Relaxed structures: YAgPd6O8

In YAgPd6O8, one O atom in 16 was replaced by N or F. All runs used one cell of 32 atoms, in which the atoms and the lattice relaxed.

N substituting for O in YAgPd6O8 (Pm-3), 1 in 16, spin-polarized, relaxed in r2SCAN:
{"group": "R3", "cell": {"a": 8.175, "c": 19.972}, "sites": [["Ag", "3a", 0, 0, 0.4998], ["Ag", "3a", 0, 0, 0.9985], ["N", "3a", 0, 0, 0.8787], ["O", "3a", 0, 0, 0.1292], ["O", "3a", 0, 0, 0.3702], ["O", "3a", 0, 0, 0.6301], ["O", "9b", 0.0138, 0.5065, 0.3761], ["O", "9b", 0.0155, 0.5057, 0.8762], ["O", "9b", 0.1738, 0.8219, 0.9571], ["O", "9b", 0.1751, 0.821, 0.456], ["Pd", "9b", 0.0839, 0.417, 0.0421], ["Pd", "9b", 0.0841, 0.6669, 0.7912], ["Pd", "9b", 0.0843, 0.6681, 0.2911], ["Pd", "9b", 0.0925, 0.4254, 0.5426], ["Y", "3a", 0, 0, 0.2491], ["Y", "3a", 0, 0, 0.7473]]}

N substituting for O in YAgPd6O8 (Pm-3), 1 in 16, spin-polarized, relaxed in PBEsol:
{"group": "R3", "cell": {"a": 8.14, "c": 19.726}, "sites": [["Ag", "3a", 0, 0, 0.5002], ["Ag", "3a", 0, 0, 0.9962], ["N", "3a", 0, 0, 0.8795], ["O", "3a", 0, 0, 0.1276], ["O", "3a", 0, 0, 0.3706], ["O", "3a", 0, 0, 0.63], ["O", "9b", 0.0147, 0.5061, 0.3763], ["O", "9b", 0.0149, 0.505, 0.876], ["O", "9b", 0.1739, 0.8216, 0.4564], ["O", "9b", 0.1742, 0.8207, 0.9569], ["Pd", "9b", 0.0001, 0.2493, 0.3754], ["Pd", "9b", 0.0842, 0.6671, 0.791], ["Pd", "9b", 0.0848, 0.6681, 0.2912], ["Pd", "9b", 0.0913, 0.4245, 0.5426], ["Y", "3a", 0, 0, 0.2487], ["Y", "3a", 0, 0, 0.7495]]}

F substituting for O in YAgPd6O8 (Pm-3), 1 in 16, relaxed in r2SCAN:
{"group": "R3", "cell": {"a": 8.19, "c": 20.164}, "sites": [["Ag", "3a", 0, 0, 0.5009], ["Ag", "3a", 0, 0, 0.9966], ["F", "3a", 0, 0, 0.1311], ["O", "3a", 0, 0, 0.3702], ["O", "3a", 0, 0, 0.6302], ["O", "3a", 0, 0, 0.8684], ["O", "9b", 0.0162, 0.504, 0.3766], ["O", "9b", 0.0189, 0.5075, 0.8768], ["O", "9b", 0.1675, 0.8183, 0.4564], ["O", "9b", 0.1737, 0.3478, 0.9567], ["Pd", "9b", 0.0013, 0.2615, 0.1246], ["Pd", "9b", 0.0028, 0.7501, 0.8748], ["Pd", "9b", 0.0822, 0.6696, 0.0421], ["Pd", "9b", 0.0839, 0.4161, 0.2913], ["Y", "3a", 0, 0, 0.2553], ["Y", "3a", 0, 0, 0.7492]]}

F substituting for O in YAgPd6O8 (Pm-3), 1 in 16, relaxed in PBEsol:
{"group": "R3", "cell": {"a": 8.139, "c": 20.019}, "sites": [["Ag", "3a", 0, 0, 0.5007], ["Ag", "3a", 0, 0, 0.9965], ["F", "3a", 0, 0, 0.1312], ["O", "3a", 0, 0, 0.3706], ["O", "3a", 0, 0, 0.6298], ["O", "3a", 0, 0, 0.8686], ["O", "9b", 0.0154, 0.5035, 0.3765], ["O", "9b", 0.0186, 0.5073, 0.8768], ["O", "9b", 0.1666, 0.8176, 0.4564], ["O", "9b", 0.1732, 0.347, 0.9568], ["Pd", "9b", 0.0013, 0.2617, 0.1247], ["Pd", "9b", 0.0031, 0.7502, 0.8747], ["Pd", "9b", 0.0823, 0.67, 0.0421], ["Pd", "9b", 0.084, 0.4161, 0.2913], ["Y", "3a", 0, 0, 0.2554], ["Y", "3a", 0, 0, 0.7492]]}
